Relaxed structures from a DFT study of one Cr atom on free-standing monolayer 1T-PtSe2 with two Se vacancies, one in each face and as close as they can be

They can include metastable forms and reference structures, such as a clean host or a free molecule. Learned potentials proposed many of the starting structures, and made any amorphous part.

A slab (CrPt16Se30, net moment 2 μB), relaxed in r2SCAN+rVV10:
47
Lattice="14.737 0 0 -7.3685 12.7626 0 0 0 17" pbc="T T F"
Se 0.915 2.597 7.116
Se 8.324 2.643 7.144
Se 4.65 2.665 7.131
Se -0.898 5.846 7.095
Se 2.802 5.846 7.107
Se 10.145 5.846 7.125
Se 6.482 5.853 7.143
Se -2.751 9.042 7.125
Se 0.958 9.045 7.101
Se 8.304 9.04 7.124
Se -0.928 12.234 7.117
Se 12.031 2.622 7.179
Se 4.684 9.089 7.159
Se -4.69 12.216 7.151
Se 2.87 12.231 7.151
Pt 6.636 12.158 7.217
Pt 2.757 1.585 8.405
Pt -2.735 4.777 8.434
Pt 0.944 4.77 8.41
Pt -0.889 7.976 8.428
Pt 2.807 7.987 8.429
Pt 0.956 11.175 8.419
Pt -0.885 1.595 8.476
Pt 6.449 1.588 8.461
Pt 10.193 1.589 8.481
Pt 4.628 4.778 8.455
Pt 8.317 4.775 8.464
Pt -4.581 7.971 8.459
Pt 6.491 7.982 8.483
Cr 8.354 11.015 8.548
Pt -2.771 11.157 8.455
Pt 4.672 11.168 8.537
Se 2.757 3.678 9.744
Se 0.956 6.908 9.742
Se -0.884 10.106 9.745
Se 4.56 0.526 9.764
Se 8.316 0.526 9.762
Se 12.065 0.527 9.825
Se -0.875 3.739 9.771
Se 6.468 3.717 9.797
Se 10.167 3.725 9.795
Se -2.723 6.899 9.755
Se 4.63 6.91 9.773
Se 8.325 6.897 9.795
Se 2.752 10.087 9.783
Se -4.5 10.041 9.889
Se 6.459 10.078 9.905

A slab (CrPt16Se30, net moment 2 μB), relaxed in r2SCAN+rVV10:
47
Lattice="14.737 0 0 -7.3685 12.7626 0 0 0 17" pbc="T T F"
Se 0.834 2.454 6.979
Se 4.678 2.708 7.012
Se 2.742 5.773 7.021
Se -2.78 9.045 6.982
Se 0.911 9.039 6.976
Se 4.648 9.095 7.015
Se -4.651 12.233 6.959
Se -0.918 12.248 7.011
Se 2.805 12.251 7.029
Se 8.313 2.681 7.072
Se -0.936 5.815 7.062
Se 10.145 5.823 7.072
Se 6.42 5.859 7.1
Se 8.244 9.175 7.063
Se 12.096 2.577 7.177
Pt 13.762 0.929 7.947
Pt 2.756 1.52 8.263
Pt -4.637 8.031 8.324
Pt -0.935 7.983 8.318
Pt 2.762 7.97 8.296
Pt -2.797 11.178 8.288
Pt 0.933 11.168 8.319
Pt -6.499 11.384 8.323
Pt 6.445 1.596 8.369
Pt 10.159 1.598 8.395
Pt -2.745 4.772 8.448
Pt 0.887 4.771 8.382
Pt 4.589 4.775 8.399
Pt 8.284 4.804 8.403
Pt 6.463 8.054 8.386
Pt 4.594 11.175 8.407
Se 4.559 0.519 9.633
Se 12.059 0.497 9.64
Cr 0.456 2.128 9.58
Se 0.93 6.939 9.633
Se -0.934 10.102 9.643
Se 2.727 10.059 9.634
Se -4.607 10.153 9.648
Se 8.295 0.514 9.677
Se 2.686 3.597 9.744
Se 6.44 3.721 9.723
Se 10.123 3.719 9.738
Se 4.592 6.943 9.672
Se -2.801 6.98 9.661
Se 8.294 6.963 9.702
Se 6.493 10.247 9.662
Se -0.902 4.102 10.041

A slab (CrPt16Se30), relaxed in r2SCAN+rVV10:
47
Lattice="14.737 0 0 -7.3685 12.7626 0 0 0 17" pbc="T T F"
Se 11.773 2.812 6.966
Se 0.862 2.693 7.184
Se 8.221 2.709 7.239
Se -0.903 5.906 7.193
Se 2.763 5.865 7.246
Se 10.099 5.872 7.218
Se -2.747 9.065 7.217
Se 0.947 9.094 7.225
Se -0.908 12.282 7.238
Se 4.611 2.699 7.255
Se 6.424 5.897 7.28
Se 8.307 9.046 7.3
Se -4.652 12.215 7.258
Se 2.86 12.252 7.305
Se 4.666 9.192 7.355
Cr -1.183 2.287 8.399
Pt 2.674 1.57 8.505
Pt 10.144 1.664 8.522
Pt -2.755 4.82 8.508
Pt -0.898 8.018 8.54
Pt -2.752 11.19 8.545
Pt 6.415 1.622 8.596
Pt 0.911 4.829 8.557
Pt 4.572 4.791 8.6
Pt 8.266 4.825 8.583
Pt -4.576 7.978 8.565
Pt 2.787 8.019 8.557
Pt 6.47 8.044 8.637
Pt 0.95 11.211 8.564
Pt -6.307 11.125 8.658
Pt 4.582 11.23 8.797
Pt 14.068 0.104 8.868
Se 4.513 0.554 9.862
Se 8.326 0.586 9.88
Se 2.697 3.68 9.878
Se 6.428 3.753 9.927
Se 10.137 3.775 9.858
Se -2.72 6.923 9.866
Se 4.6 6.941 9.913
Se 8.314 6.938 9.925
Se 0.937 6.963 9.873
Se -0.897 10.129 9.885
Se 2.69 10.083 9.94
Se 11.964 0.676 10.021
Se -0.928 3.947 10.034
Se -4.444 10.038 9.953
Se 6.516 10.169 10.032

A slab (CrPt16Se30, net moment 2 μB), relaxed in r2SCAN+rVV10:
47
Lattice="14.737 0 0 -7.3685 12.7626 0 0 0 17" pbc="T T F"
Se 4.612 2.715 7.131
Se 8.289 2.707 7.143
Se 11.959 2.691 7.124
Se -0.934 5.879 7.125
Se 2.741 5.862 7.117
Se 6.429 5.907 7.144
Se 10.114 5.883 7.125
Se -2.776 9.082 7.095
Se 0.922 9.089 7.1
Se -4.683 12.276 7.116
Se -0.926 12.286 7.107
Se 0.845 2.612 7.151
Se 8.265 9.128 7.179
Se 4.637 9.153 7.15
Se 2.824 12.295 7.159
Pt 6.457 12.451 7.218
Pt 2.73 1.615 8.405
Pt -4.621 8.025 8.434
Pt -0.927 8.025 8.428
Pt 2.766 8.023 8.419
Pt -2.787 11.215 8.41
Pt 0.931 11.22 8.429
Pt 6.431 1.639 8.455
Pt 10.137 1.65 8.483
Cr 13.695 1.748 8.549
Pt -2.777 4.83 8.459
Pt 0.887 4.805 8.455
Pt 4.579 4.811 8.461
Pt 8.272 4.835 8.464
Pt 6.452 8.053 8.481
Pt -6.451 11.218 8.476
Pt 4.619 11.244 8.537
Se 4.543 0.569 9.744
Se 0.92 6.964 9.745
Se -0.929 10.156 9.742
Se 8.278 0.574 9.773
Se 2.715 3.706 9.764
Se 6.432 3.763 9.796
Se 10.115 3.781 9.795
Se -2.776 6.975 9.754
Se 4.592 6.959 9.762
Se 8.289 6.962 9.795
Se 2.722 10.122 9.783
Se -4.589 10.155 9.771
Se 6.468 10.205 9.824
Se 11.936 0.575 9.905
Se -0.944 3.865 9.889

A slab (CrPt16Se30, net moment 2 μB), relaxed in r2SCAN+rVV10:
47
Lattice="14.737 0 0 -7.3685 12.7626 0 0 0 17" pbc="T T F"
Se 0.898 2.624 7.123
Se -0.926 5.843 7.143
Se 2.777 5.845 7.148
Se -2.774 9.043 7.142
Se 0.923 9.044 7.141
Se -4.649 12.234 7.122
Se -0.92 12.249 7.148
Cr 6.441 12.23 7.133
Se 11.976 2.643 7.182
Se 4.642 2.683 7.159
Se 8.295 2.673 7.198
Se 10.116 5.843 7.179
Se 6.46 5.851 7.198
Se 4.638 9.076 7.173
Se 8.275 9.053 7.182
Se 2.807 12.245 7.173
Pt -0.894 1.6 8.444
Pt 2.723 1.575 8.402
Pt -6.432 11.193 8.443
Pt -2.78 11.178 8.45
Pt 6.425 1.595 8.507
Pt 10.16 1.596 8.519
Pt -2.745 4.772 8.499
Pt 0.92 4.771 8.451
Pt 4.592 4.771 8.507
Pt 8.291 4.79 8.534
Pt -4.611 8.003 8.498
Pt -0.924 7.978 8.467
Pt 2.765 7.984 8.475
Pt 6.459 8.004 8.519
Pt 0.926 11.169 8.475
Pt 4.595 11.164 8.543
Se 4.528 0.53 9.781
Se 8.29 0.529 9.814
Se 12.067 0.533 9.802
Se 2.721 3.661 9.781
Se 6.436 3.718 9.85
Se 10.15 3.72 9.846
Se -2.764 6.916 9.789
Se 0.914 6.907 9.789
Se 4.601 6.919 9.814
Se 8.295 6.933 9.846
Se -0.933 10.105 9.788
Se 6.494 10.188 9.801
Se -0.883 3.819 9.878
Se -4.506 10.093 9.876
Se 2.666 10.05 9.859

A slab (CrPt16Se30, net moment 2 μB), relaxed in r2SCAN+rVV10:
47
Lattice="14.737 0 0 -7.3685 12.7626 0 0 0 17" pbc="T T F"
Se 11.897 2.647 7.124
Se 4.725 2.691 7.139
Se 8.273 8.923 7.123
Se 0.954 9.022 7.149
Se 0.897 2.552 7.196
Se 8.324 2.636 7.21
Se -0.905 5.807 7.153
Se 2.789 5.821 7.184
Se 6.476 5.834 7.21
Se 10.154 5.825 7.211
Se -2.76 9.019 7.153
Se 4.669 9.08 7.218
Se -4.677 12.207 7.196
Se -0.9 12.212 7.184
Se 2.862 12.21 7.218
Pt 2.796 1.577 8.455
Pt 6.464 1.571 8.523
Pt 10.17 1.562 8.549
Pt -2.736 4.737 8.501
Pt 0.931 4.735 8.479
Pt 4.625 4.756 8.523
Pt 8.315 4.763 8.532
Pt -4.602 7.969 8.501
Pt -0.901 7.95 8.464
Pt 2.798 7.969 8.491
Pt 6.47 7.97 8.549
Pt -2.77 11.145 8.479
Pt 0.965 11.145 8.491
Pt 13.823 1.545 8.554
Pt 8.282 11.142 8.555
Pt 4.667 11.165 8.597
Se 4.583 0.496 9.825
Se -0.884 3.685 9.816
Se 2.753 3.664 9.825
Se -2.725 6.897 9.82
Se 0.93 6.889 9.8
Se -4.586 10.098 9.816
Se -0.905 10.068 9.8
Se 2.748 10.057 9.839
Cr 0.951 0.512 9.865
Se 8.31 0.491 9.85
Se 12.04 0.507 9.876
Se 6.467 3.696 9.857
Se 10.164 3.698 9.857
Se 4.612 6.895 9.851
Se 8.317 6.898 9.857
Se 6.491 10.117 9.877

A slab (CrPt16Se30), relaxed in r2SCAN+rVV10:
47
Lattice="14.737 0 0 -7.3685 12.7626 0 0 0 17" pbc="T T F"
Se 0.801 2.731 6.98
Se 11.782 2.769 6.966
Se -4.696 12.194 6.972
Se 4.659 2.704 7.062
Se 8.237 2.663 7.128
Se 2.698 5.837 7.122
Se 6.413 5.834 7.118
Se 10.101 5.808 7.135
Se -0.969 5.862 7.143
Se 8.267 8.861 7.052
Se -2.797 9.023 7.077
Se 0.905 9.064 7.074
Se 4.633 9.123 7.141
Se -0.943 12.241 7.088
Se 2.834 12.258 7.123
Pt 0.245 0.622 8.134
Pt 2.72 1.638 8.206
Pt 8.255 11.016 8.347
Pt 6.398 1.587 8.444
Pt 10.098 1.617 8.444
Pt 4.553 4.774 8.438
Pt 10.116 7.943 8.437
Pt -0.943 8.007 8.418
Pt 2.757 8.009 8.406
Pt -2.833 11.173 8.365
Pt 0.933 11.19 8.401
Pt 0.855 4.8 8.479
Pt 8.242 4.778 8.462
Pt 11.94 4.786 8.492
Pt 6.422 7.97 8.459
Pt 4.673 11.224 8.498
Cr 13.349 2.159 8.6
Se 4.444 0.546 9.647
Se 2.696 3.64 9.696
Se -4.618 10.082 9.703
Se -0.95 10.139 9.721
Se 2.727 10.112 9.746
Se 6.484 10.129 9.747
Se 8.276 0.531 9.755
Se 11.973 0.594 9.817
Se 6.387 3.717 9.777
Se 10.073 3.726 9.808
Se -2.766 6.943 9.783
Se 4.554 6.919 9.764
Se 8.261 6.903 9.786
Se 0.912 6.989 9.761
Se -0.953 3.964 10.034

A slab (Pt16Se30), relaxed in r2SCAN+rVV10:
46
Lattice="14.737 0 0 -7.3685 12.7626 0 0 0 17" pbc="T T F"
Se 0.914 2.547 7.13
Se -0.904 5.808 7.133
Se -2.762 9.028 7.133
Se 0.956 9.028 7.136
Se -4.679 12.23 7.131
Se 12.051 2.573 7.23
Se 4.667 2.663 7.182
Se 8.335 2.651 7.225
Se 2.791 5.819 7.174
Se 6.491 5.844 7.226
Se 10.15 5.828 7.214
Se 4.675 9.09 7.209
Se 8.282 9.102 7.231
Se -0.905 12.222 7.173
Se 2.868 12.219 7.208
Pt 2.751 1.555 8.408
Pt 0.93 4.716 8.448
Pt -0.901 7.956 8.443
Pt -2.791 11.162 8.448
Pt -0.83 1.467 8.499
Pt 6.456 1.573 8.525
Pt -2.717 4.731 8.501
Pt 4.618 4.756 8.525
Pt -4.601 7.997 8.502
Pt 2.801 7.971 8.476
Pt 0.963 11.155 8.476
Pt -6.487 11.262 8.499
Pt 10.21 1.567 8.552
Pt 8.321 4.772 8.558
Pt 6.489 8.011 8.552
Pt 4.67 11.174 8.592
Se 4.551 0.509 9.793
Se 8.325 0.506 9.827
Se -0.862 3.627 9.77
Se 2.744 3.637 9.793
Se -2.73 6.9 9.788
Se 0.928 6.883 9.776
Se 4.628 6.908 9.827
Se -0.915 10.076 9.776
Se 2.751 10.065 9.82
Se -4.63 10.155 9.771
Se 12.1 0.5 9.867
Se 6.464 3.7 9.865
Se 10.182 3.701 9.869
Se 8.323 6.92 9.87
Se 6.509 10.181 9.867
